Relaxed structures: Ba2ZnSi3

In Ba2ZnSi3, one Zn atom in 4 was replaced by Mg, Al or Cu. All runs used one cell of 24 atoms, in which the atoms and the lattice relaxed.

Mg substituting for Zn in Ba2ZnSi3 (Fmmm), 1 in 4, relaxed in r2SCAN:
24
Lattice="-8.439 0 0 0 -5.1317 -7.3101 0 -5.1317 7.3101" pbc="T T T"
Si -6.356 -5.132 -6.072
Si -2.083 -5.132 -6.072
Zn -4.22 -5.132 -4.885
Si 0 -5.132 -4.861
Ba -6.359 -7.679 -3.67
Ba -2.08 -7.679 -3.67
Ba -6.359 -2.584 -3.67
Ba -2.08 -2.584 -3.67
Si -4.22 -5.132 -2.421
Zn 0 -5.132 -2.417
Si -6.328 -5.132 -1.225
Si -2.111 -5.132 -1.225
Ba 0 -7.768 0.009
Ba -4.22 -7.61 0.017
Ba -4.22 -2.654 0.017
Ba 0 -2.495 0.009
Si -6.334 -5.132 1.172
Si -2.105 -5.132 1.172
Si -4.22 -5.132 2.3
Zn 0 -5.132 2.428
Mg -4.22 -5.132 4.878
Si 0 -5.132 4.906
Si -6.42 -5.132 6.164
Si -2.019 -5.132 6.164

Mg substituting for Zn in Ba2ZnSi3 (Fmmm), 1 in 4, relaxed in PBEsol:
24
Lattice="-8.3796 0 0 0 -5.0114 -7.2608 0 -5.0114 7.2608" pbc="T T T"
Si -6.311 -5.011 -6.027
Si -2.069 -5.011 -6.027
Zn -4.19 -5.011 -4.848
Si 0 -5.011 -4.825
Ba -6.313 -7.504 -3.645
Ba -2.066 -7.504 -3.645
Ba -6.313 -2.518 -3.645
Ba -2.066 -2.518 -3.645
Si -4.19 -5.011 -2.407
Zn 0 -5.011 -2.4
Si -6.282 -5.011 -1.218
Si -2.098 -5.011 -1.218
Ba 0 -7.588 0.012
Ba -4.19 -7.435 0.012
Ba -4.19 -2.588 0.012
Ba 0 -2.435 0.012
Si -6.293 -5.011 1.163
Si -2.086 -5.011 1.163
Si -4.19 -5.011 2.278
Zn 0 -5.011 2.41
Mg -4.19 -5.011 4.843
Si 0 -5.011 4.868
Si -6.38 -5.011 6.128
Si -2 -5.011 6.128

Al substituting for Zn in Ba2ZnSi3 (Fmmm), 1 in 4, relaxed in r2SCAN:
24
Lattice="-8.3568 0 0 0 -5.1477 -7.2415 0 -5.1477 7.2415" pbc="T T T"
Si -6.271 -5.148 -6.034
Si -2.086 -5.148 -6.034
Zn -4.178 -5.148 -4.834
Si 0 -5.148 -4.844
Ba -6.269 -7.716 -3.619
Ba -2.088 -7.716 -3.619
Ba -6.269 -2.58 -3.619
Ba -2.088 -2.58 -3.619
Si -4.178 -5.148 -2.396
Zn 0 -5.148 -2.401
Si -6.259 -5.148 -1.199
Si -2.097 -5.148 -1.199
Ba 0 -7.786 0.009
Ba -4.178 -7.653 -0.016
Ba -4.178 -2.642 -0.016
Ba 0 -2.509 0.009
Si -6.268 -5.148 1.195
Si -2.088 -5.148 1.195
Si -4.178 -5.148 2.36
Zn 0 -5.148 2.401
Al -4.178 -5.148 4.833
Si 0 -5.148 4.83
Si -6.311 -5.148 6.068
Si -2.045 -5.148 6.068

Al substituting for Zn in Ba2ZnSi3 (Fmmm), 1 in 4, relaxed in PBEsol:
24
Lattice="-8.3016 0 0 0 -5.0288 -7.1968 0 -5.0288 7.1968" pbc="T T T"
Si -6.23 -5.029 -5.994
Si -2.071 -5.029 -5.994
Zn -4.151 -5.029 -4.803
Si 0 -5.029 -4.81
Ba -6.229 -7.539 -3.597
Ba -2.073 -7.539 -3.597
Ba -6.229 -2.519 -3.597
Ba -2.073 -2.519 -3.597
Si -4.151 -5.029 -2.384
Zn 0 -5.029 -2.387
Si -6.218 -5.029 -1.193
Si -2.083 -5.029 -1.193
Ba 0 -7.609 0.008
Ba -4.151 -7.474 -0.013
Ba -4.151 -2.584 -0.013
Ba 0 -2.448 0.008
Si -6.228 -5.029 1.186
Si -2.073 -5.029 1.186
Si -4.151 -5.029 2.344
Zn 0 -5.029 2.385
Al -4.151 -5.029 4.802
Si 0 -5.029 4.795
Si -6.272 -5.029 6.032
Si -2.03 -5.029 6.032

Cu substituting for Zn in Ba2ZnSi3 (Fmmm), 1 in 4, relaxed in r2SCAN:
24
Lattice="-8.3451 0 0 0 -5.1156 -7.2284 0 -5.1156 7.2284" pbc="T T T"
Si -6.271 -5.116 -6.051
Si -2.074 -5.116 -6.051
Zn -4.173 -5.116 -4.836
Si 0 -5.116 -4.841
Si -4.173 -5.116 -2.388
Zn 0 -5.116 -2.405
Si -6.253 -5.116 -1.19
Si -2.092 -5.116 -1.19
Ba 0 -7.762 -0.006
Ba -4.173 -7.609 -0.01
Ba -4.173 -2.622 -0.01
Ba 0 -2.469 -0.006
Si -6.236 -5.116 1.197
Si -2.109 -5.116 1.197
Si -4.173 -5.116 2.442
Zn 0 -5.116 2.404
Ba -6.241 -7.654 3.625
Ba -2.104 -7.654 3.625
Ba -6.241 -2.577 3.625
Ba -2.104 -2.577 3.625
Cu -4.173 -5.116 4.826
Si 0 -5.116 4.865
Si -6.214 -5.116 6.003
Si -2.131 -5.116 6.003

Cu substituting for Zn in Ba2ZnSi3 (Fmmm), 1 in 4, relaxed in PBEsol:
24
Lattice="-8.281 0 0 0 -5.0066 -7.1743 0 -5.0066 7.1743" pbc="T T T"
Si -6.223 -5.007 -6.007
Si -2.058 -5.007 -6.007
Zn -4.14 -5.007 -4.798
Si 0 -5.007 -4.805
Si -4.14 -5.007 -2.372
Zn 0 -5.007 -2.389
Si -6.206 -5.007 -1.181
Si -2.075 -5.007 -1.181
Ba 0 -7.594 -0.005
Ba -4.14 -7.447 -0.011
Ba -4.14 -2.566 -0.011
Ba 0 -2.419 -0.005
Si -6.188 -5.007 1.19
Si -2.093 -5.007 1.19
Si -4.14 -5.007 2.427
Zn 0 -5.007 2.389
Ba -6.193 -7.492 3.598
Ba -2.088 -7.492 3.598
Ba -6.193 -2.521 3.598
Ba -2.088 -2.521 3.598
Cu -4.14 -5.007 4.787
Si 0 -5.007 4.832
Si -6.165 -5.007 5.956
Si -2.116 -5.007 5.956
